Relaxed surfaces of InCu4Cd4Pd (R3m)

Miller indices refer to the conventional cell with roughly a = 4.5 Å, c = 27.5 Å. A slab's termination, or an adsorbate's site, needn't be the most stable one. Unless it was free, the lattice is the bulk crystal's, which may come from another functional.

A (11-20) slab (20 Cd, 20 Cu, 5 In and 5 Pd atoms), relaxed in r2SCAN:
50
Lattice="7.7845 0 0 2.5948 9.2076 0 0 0 23.3687" pbc="T T F"
In 0.093 0.07 6.94
Cd 2.665 3.862 6.995
Cd 5.276 7.483 6.991
Cd 5.231 1.982 7.091
Cd 7.833 5.516 7.083
Cu 2.704 6.557 7.325
Pd 7.959 8.332 7.318
Cu 2.489 1.208 7.401
Cu 8.008 2.721 7.376
Cu 5.16 4.82 7.357
Cu 6.502 0.806 9.345
Cu 3.772 2.741 9.325
Cu 6.401 6.397 9.318
Cd 6.43 3.627 9.385
Cu 1.261 4.474 9.388
Pd 3.854 8.275 9.415
In 6.463 9.205 9.368
Cd 3.834 5.455 9.54
Cd 9.04 7.196 9.501
Cd 1.227 1.833 9.664
Cu 2.627 0.673 11.684
Cd 5.11 1.849 11.684
Cu 7.599 2.863 11.684
Cd 2.566 3.61 11.684
Cu 5.229 4.464 11.684
Cd 7.733 5.508 11.684
Cu 2.534 6.386 11.684
Cd 5.146 7.168 11.684
Pd 7.671 8.318 11.684
In 10.303 9.161 11.684
Cd 1.227 1.833 13.705
Cd 3.834 5.455 13.829
Cd 9.04 7.196 13.868
Cu 6.502 0.806 14.024
Cu 3.772 2.741 14.044
Cd 6.43 3.627 13.984
Cu 1.261 4.474 13.981
Pd 3.854 8.275 13.954
In 6.463 9.205 14
Cu 6.401 6.397 14.051
Cu 2.489 1.208 15.968
Cu 8.008 2.721 15.993
Cu 5.16 4.82 16.012
Cu 2.704 6.557 16.044
Pd 7.959 8.332 16.051
Cd 5.231 1.982 16.278
Cd 7.833 5.516 16.286
In 0.093 0.07 16.429
Cd 2.665 3.862 16.374
Cd 5.276 7.483 16.378

A (1 0 -1 10) slab (20 Cd, 20 Cu, 5 In and 5 Pd atoms), relaxed in r2SCAN with the first 10 atoms held:
50
Lattice="4.4944 0 0 0 15.9094 0 0 0 23.5212" pbc="T T F"
Pd 2.247 7.997 11.717
In 0 9.57 11.743
Cd 0 12.786 11.695
Cu 2.247 14.344 11.741
Cd 0 0.017 11.754
Cu 2.247 1.598 11.767
Cd 0 3.186 11.771
Cu 2.247 4.775 11.774
Cd 0 6.329 11.826
Cu 2.247 11.147 11.763
In 0 3.216 7.042
Cd 0 6.466 7.077
Cd 0 12.75 7.103
Cd 0 15.872 7.138
Cd 0 9.597 7.152
Pd 2.247 1.696 7.354
Cu 2.247 4.718 7.396
Cu 2.247 7.987 7.356
Cu 2.247 11.257 7.386
Cu 2.247 14.279 7.442
Cu 0 1.61 9.425
Pd 0 4.816 9.44
Cu 0 11.181 9.445
Cu 0 14.334 9.437
Cd 2.247 0.022 9.544
In 2.247 6.385 9.495
Cu 0 7.974 9.517
Cd 2.247 9.622 9.458
Cd 2.247 3.163 9.63
Cd 2.247 12.75 9.589
Cd 2.247 0.044 13.901
Cu 0 1.585 14.047
Cd 2.247 3.169 13.968
Cd 2.247 6.346 13.977
Cu 0 7.933 14.047
Cd 2.247 9.505 14.046
Pd 0 11.173 13.992
In 2.247 12.78 13.976
Cu 0 4.756 14.082
Cu 0 14.371 14.086
Cu 2.247 1.557 16.104
Cu 2.247 4.764 16.105
Cu 2.247 7.893 16.145
Cu 2.247 11.156 16.121
Pd 2.247 14.393 16.143
Cd 0 3.202 16.362
Cd 0 6.344 16.381
Cd 0 9.501 16.361
In 0 0.045 16.467
Cd 0 12.698 16.46

A (10-17) slab (16 Cd, 16 Cu, 4 In and 4 Pd atoms), relaxed in r2SCAN with the first 16 atoms held:
40
Lattice="4.4944 0 0 -2.2472 12.9329 0 0 0 25.1752" pbc="T T F"
Cu 0 2.75 10.521
Cd 2.247 4.272 10.843
Pd 0 5.933 11.026
In 2.247 7.477 11.326
Cu 0 9.026 11.62
Cd 2.247 10.652 11.839
Cu 0 12.178 12.156
Cd 0 0.801 12.443
Cu 2.247 2.356 12.732
Cd 0 3.919 13.013
Cu 2.247 5.483 13.292
Cd 0 7.005 13.614
Pd 2.247 8.666 13.797
In 0 10.21 14.097
Cu 2.247 11.76 14.391
Cd 2.247 0.452 14.61
Cd 2.041 11.486 7.419
Cu -0.222 10.02 7.464
Cd -0.21 1.56 7.887
Cu -0.23 12.89 8
Cu 2.044 8.921 8.112
Pd 2.033 3.186 8.364
In -0.196 4.718 8.362
Cu 2.057 6.212 8.897
Cd -0.189 7.787 8.894
Cd 0.04 10.936 9.82
Cu -2.188 12.659 9.95
Cd 2.265 1.227 10.293
Cu -0.099 1.967 14.99
Cd 2.111 3.473 15.108
Cu -0.184 4.881 15.434
Cd 2.438 6.787 15.923
Cu 0.254 8.379 16.067
Pd 0.264 11.436 16.507
Cd 2.492 9.781 16.587
Cu 2.574 1.601 17.026
In -1.98 12.916 17.09
Cu 2.608 4.457 17.455
Cd 0.333 2.999 17.657
Cd 0.326 6.053 17.729

A (0001) slab (8 Cd, 8 Cu, 2 In and 2 Pd atoms), relaxed in r2SCAN with the first 10 atoms held:
20
Lattice="4.4944 0 0 -2.2472 3.8922 0 0 0 31.7917" pbc="T T F"
Cu 2.247 1.297 11.697
Cd 0 0 12.554
Pd 0 2.595 13.608
In 2.247 1.297 14.498
Cu 0 0 15.394
Cd 0 2.595 16.398
Cu 2.247 1.297 17.262
Cd 0 0 18.168
Cu 0 2.595 19.071
Cd 2.247 1.297 19.987
Cd 0 0 7.265
Cu 0 2.595 8.125
Cd 2.247 1.297 8.855
Cu 0 0 9.913
Cd 0 2.595 10.792
Cu 0 0 20.894
Cd 0 2.595 21.654
Pd 2.247 1.297 22.979
In 0 0 23.856
Cu 0 2.595 24.185
